Relaxed structures from a DFT study of a single Ru adatom at an A step (with a square microfacet), with Sn in every third site of its edge, of Ru(0001)

They can include metastable forms and reference structures, such as a clean host or a free molecule. Learned potentials proposed many of the starting structures, and made any amorphous part.

A clean slab (Ru107Sn, net moment 0.4 μB), relaxed in r2SCAN+rVV10 with the first 54 atoms held:
108
Lattice="8.0898 0 0 0 19.1606 0 0 0 24.5" pbc="T T F"
Ru 0 9.274 2
Ru 2.697 9.274 2
Ru 5.393 9.274 2
Ru 1.348 0.453 2.173
Ru 4.045 0.453 2.173
Ru 6.742 0.453 2.173
Ru 1.348 11.552 2.518
Ru 4.045 11.552 2.518
Ru 6.742 11.552 2.518
Ru 0 2.73 2.691
Ru 2.697 2.73 2.691
Ru 5.393 2.73 2.691
Ru 0 13.829 3.037
Ru 2.697 13.829 3.037
Ru 5.393 13.829 3.037
Ru 1.348 5.007 3.21
Ru 4.045 5.007 3.21
Ru 6.742 5.007 3.21
Ru 1.348 16.106 3.555
Ru 4.045 16.106 3.555
Ru 6.742 16.106 3.555
Ru 0 7.284 3.728
Ru 2.697 7.284 3.728
Ru 5.393 7.284 3.728
Ru 0 18.383 4.073
Ru 2.697 18.383 4.073
Ru 5.393 18.383 4.073
Ru 1.348 9.561 4.246
Ru 4.045 9.561 4.246
Ru 6.742 9.561 4.246
Ru 1.348 1.499 4.592
Ru 4.045 1.499 4.592
Ru 6.742 1.499 4.592
Ru 0 11.838 4.765
Ru 2.697 11.838 4.765
Ru 5.393 11.838 4.765
Ru 0 3.776 5.11
Ru 2.697 3.776 5.11
Ru 5.393 3.776 5.11
Ru 1.348 14.116 5.283
Ru 4.045 14.116 5.283
Ru 6.742 14.116 5.283
Ru 1.348 6.053 5.629
Ru 4.045 6.053 5.629
Ru 6.742 6.053 5.629
Ru 0 16.393 5.801
Ru 2.697 16.393 5.801
Ru 5.393 16.393 5.801
Ru 0 8.33 6.147
Ru 2.697 8.33 6.147
Ru 5.393 8.33 6.147
Ru 1.348 18.67 6.32
Ru 4.045 18.67 6.32
Ru 6.742 18.67 6.32
Ru 1.348 10.617 6.661
Ru 4.045 10.617 6.661
Ru 6.742 10.617 6.662
Ru 5.395 1.802 6.832
Ru 8.088 1.802 6.832
Ru 2.697 1.796 6.86
Ru 0 12.896 7.178
Ru 2.696 12.892 7.18
Ru 5.393 12.895 7.178
Ru 1.342 4.072 7.356
Ru 4.052 4.071 7.355
Ru 6.742 4.063 7.358
Ru 1.349 15.168 7.708
Ru 4.045 15.168 7.708
Ru 6.741 15.168 7.708
Ru 0.003 6.344 7.879
Ru 2.697 6.341 7.882
Ru 5.391 6.344 7.881
Ru 0.002 17.434 8.207
Ru 2.697 17.441 8.213
Ru 5.392 17.434 8.207
Ru 1.348 8.614 8.388
Ru 4.046 8.614 8.389
Ru 6.742 8.614 8.387
Ru 1.348 0.564 8.717
Ru 4.045 0.564 8.716
Ru 6.742 0.568 8.72
Ru 0.003 10.936 8.941
Ru 2.697 10.925 8.934
Ru 5.389 10.935 8.939
Ru 2.697 2.901 9.232
Ru 5.396 2.881 9.249
Ru 8.088 2.88 9.248
Ru 1.344 13.184 9.362
Ru 4.049 13.184 9.362
Ru 6.741 13.161 9.361
Ru 1.343 5.118 9.706
Ru 4.051 5.118 9.706
Ru 6.741 5.112 9.705
Ru 0.014 15.462 9.866
Ru 2.696 15.451 9.882
Ru 5.378 15.462 9.866
Ru 0 7.434 10.21
Ru 2.697 7.431 10.213
Ru 5.393 7.433 10.21
Ru 1.298 17.67 10.381
Ru 4.095 17.67 10.382
Ru 6.742 17.787 10.38
Ru 1.349 9.587 10.687
Ru 4.044 9.588 10.687
Ru 6.742 9.589 10.687
Ru 5.444 0.761 10.876
Ru 8.039 0.76 10.878
Sn 2.696 0.841 11.207

A clean slab (Ru107Sn), relaxed in PBEsol with the first 54 atoms held:
108
Lattice="8.0733 0 0 0 19.1215 0 0 0 24.45" pbc="T T F"
Ru 0 9.256 1.996
Ru 2.691 9.256 1.996
Ru 5.382 9.256 1.996
Ru 1.345 0.452 2.168
Ru 4.036 0.452 2.168
Ru 6.727 0.452 2.168
Ru 1.345 11.528 2.513
Ru 4.036 11.528 2.513
Ru 6.727 11.528 2.513
Ru 0 2.725 2.686
Ru 2.691 2.725 2.686
Ru 5.382 2.725 2.686
Ru 0 13.8 3.03
Ru 2.691 13.8 3.03
Ru 5.382 13.8 3.03
Ru 1.345 4.997 3.203
Ru 4.036 4.997 3.203
Ru 6.727 4.997 3.203
Ru 1.345 16.073 3.548
Ru 4.036 16.073 3.548
Ru 6.727 16.073 3.548
Ru 0 7.269 3.72
Ru 2.691 7.269 3.72
Ru 5.382 7.269 3.72
Ru 0 18.345 4.065
Ru 2.691 18.345 4.065
Ru 5.382 18.345 4.065
Ru 1.345 9.542 4.238
Ru 4.036 9.542 4.238
Ru 6.727 9.542 4.238
Ru 1.345 1.496 4.582
Ru 4.036 1.496 4.582
Ru 6.727 1.496 4.582
Ru 0 11.814 4.755
Ru 2.691 11.814 4.755
Ru 5.382 11.814 4.755
Ru 0 3.769 5.1
Ru 2.691 3.769 5.1
Ru 5.382 3.769 5.1
Ru 1.345 14.087 5.272
Ru 4.036 14.087 5.272
Ru 6.727 14.087 5.272
Ru 1.345 6.041 5.617
Ru 4.036 6.041 5.617
Ru 6.727 6.041 5.617
Ru 0 16.359 5.79
Ru 2.691 16.359 5.79
Ru 5.382 16.359 5.79
Ru 0 8.313 6.135
Ru 2.691 8.313 6.135
Ru 5.382 8.313 6.135
Ru 1.345 18.632 6.307
Ru 4.036 18.632 6.307
Ru 6.727 18.632 6.307
Ru 1.345 10.595 6.648
Ru 4.037 10.595 6.648
Ru 6.727 10.595 6.648
Ru 2.691 1.791 6.846
Ru 5.384 1.798 6.819
Ru 8.071 1.798 6.819
Ru 0 12.868 7.166
Ru 2.691 12.864 7.167
Ru 5.382 12.868 7.166
Ru 1.339 4.062 7.342
Ru 4.043 4.062 7.342
Ru 6.727 4.054 7.345
Ru 1.346 15.134 7.692
Ru 4.036 15.134 7.692
Ru 6.727 15.135 7.692
Ru 0.001 6.329 7.865
Ru 2.691 6.327 7.868
Ru 5.38 6.329 7.865
Ru 0.002 17.398 8.191
Ru 2.691 17.405 8.197
Ru 5.38 17.398 8.191
Ru 1.345 8.596 8.373
Ru 4.037 8.596 8.373
Ru 6.727 8.596 8.371
Ru 1.345 0.562 8.7
Ru 4.037 0.562 8.7
Ru 6.727 0.566 8.701
Ru 0.003 10.911 8.923
Ru 2.691 10.901 8.916
Ru 5.379 10.911 8.923
Ru 2.691 2.891 9.216
Ru 5.384 2.87 9.235
Ru 8.071 2.87 9.235
Ru 6.727 13.138 9.348
Ru 1.342 13.159 9.348
Ru 4.04 13.159 9.348
Ru 1.34 5.108 9.69
Ru 4.042 5.108 9.69
Ru 6.727 5.102 9.688
Ru 0.013 15.428 9.848
Ru 5.368 15.428 9.848
Ru 2.691 15.417 9.863
Ru 0 7.412 10.191
Ru 2.691 7.409 10.194
Ru 5.381 7.412 10.191
Ru 1.297 17.633 10.362
Ru 4.085 17.633 10.362
Ru 6.727 17.741 10.36
Ru 1.345 9.564 10.666
Ru 4.037 9.564 10.666
Ru 6.727 9.565 10.666
Ru 5.436 0.752 10.853
Ru 8.019 0.752 10.853
Sn 2.691 0.839 11.187

A clean slab (Ru107Sn), relaxed in RPBE with the first 54 atoms held:
108
Lattice="8.2032 0 0 0 19.4292 0 0 0 24.8435" pbc="T T F"
Ru 0 9.405 2.028
Ru 2.734 9.405 2.028
Ru 5.469 9.405 2.028
Ru 1.367 0.46 2.203
Ru 4.102 0.46 2.203
Ru 6.836 0.46 2.203
Ru 1.367 11.714 2.554
Ru 4.102 11.714 2.554
Ru 6.836 11.714 2.554
Ru 0 2.769 2.729
Ru 2.734 2.769 2.729
Ru 5.469 2.769 2.729
Ru 0 14.023 3.079
Ru 2.734 14.023 3.079
Ru 5.469 14.023 3.079
Ru 1.367 5.077 3.255
Ru 4.102 5.077 3.255
Ru 6.836 5.077 3.255
Ru 1.367 16.331 3.605
Ru 4.102 16.331 3.605
Ru 6.836 16.331 3.605
Ru 0 7.386 3.78
Ru 2.734 7.386 3.78
Ru 5.469 7.386 3.78
Ru 0 18.64 4.131
Ru 2.734 18.64 4.131
Ru 5.469 18.64 4.131
Ru 1.367 9.695 4.306
Ru 4.102 9.695 4.306
Ru 6.836 9.695 4.306
Ru 1.367 1.52 4.656
Ru 4.102 1.52 4.656
Ru 6.836 1.52 4.656
Ru 0 12.005 4.832
Ru 2.734 12.005 4.832
Ru 5.469 12.005 4.832
Ru 0 3.829 5.182
Ru 2.734 3.829 5.182
Ru 5.469 3.829 5.182
Ru 1.367 14.313 5.357
Ru 4.102 14.313 5.357
Ru 6.836 14.313 5.357
Ru 1.367 6.138 5.707
Ru 4.102 6.138 5.707
Ru 6.836 6.138 5.707
Ru 0 16.622 5.883
Ru 2.734 16.622 5.883
Ru 5.469 16.622 5.883
Ru 0 8.447 6.233
Ru 2.734 8.447 6.233
Ru 5.469 8.447 6.233
Ru 1.367 18.931 6.408
Ru 4.102 18.931 6.408
Ru 6.836 18.931 6.408
Ru 1.367 10.766 6.752
Ru 4.102 10.766 6.752
Ru 6.836 10.766 6.752
Ru 5.471 1.826 6.927
Ru 8.201 1.826 6.927
Ru 2.734 1.818 6.956
Ru 0 13.075 7.279
Ru 2.734 13.072 7.281
Ru 5.469 13.075 7.279
Ru 1.361 4.129 7.457
Ru 4.108 4.129 7.457
Ru 6.836 4.121 7.46
Ru 1.368 15.38 7.815
Ru 4.101 15.38 7.815
Ru 6.836 15.38 7.815
Ru 0.002 6.432 7.991
Ru 2.734 6.43 7.993
Ru 5.467 6.432 7.991
Ru 0.002 17.678 8.321
Ru 2.734 17.685 8.327
Ru 5.467 17.678 8.321
Ru 1.367 8.734 8.507
Ru 4.102 8.734 8.507
Ru 6.836 8.734 8.505
Ru 1.367 0.573 8.842
Ru 4.102 0.573 8.842
Ru 6.836 0.577 8.845
Ru 0.004 11.087 9.064
Ru 2.734 11.076 9.056
Ru 5.465 11.087 9.064
Ru 2.734 2.941 9.355
Ru 5.47 2.918 9.372
Ru 8.202 2.918 9.372
Ru 6.836 13.348 9.489
Ru 1.363 13.371 9.489
Ru 4.105 13.371 9.489
Ru 1.361 5.189 9.838
Ru 4.108 5.189 9.838
Ru 6.836 5.184 9.837
Ru 0.016 15.677 10.001
Ru 2.734 15.668 10.017
Ru 5.453 15.677 10.001
Ru 0.001 7.536 10.351
Ru 2.734 7.533 10.354
Ru 5.468 7.536 10.351
Ru 1.316 17.916 10.523
Ru 4.152 17.916 10.523
Ru 6.836 18.03 10.521
Ru 1.367 9.718 10.836
Ru 4.102 9.718 10.836
Ru 6.836 9.719 10.836
Ru 5.522 0.758 11.033
Ru 8.15 0.758 11.033
Sn 2.734 0.857 11.39
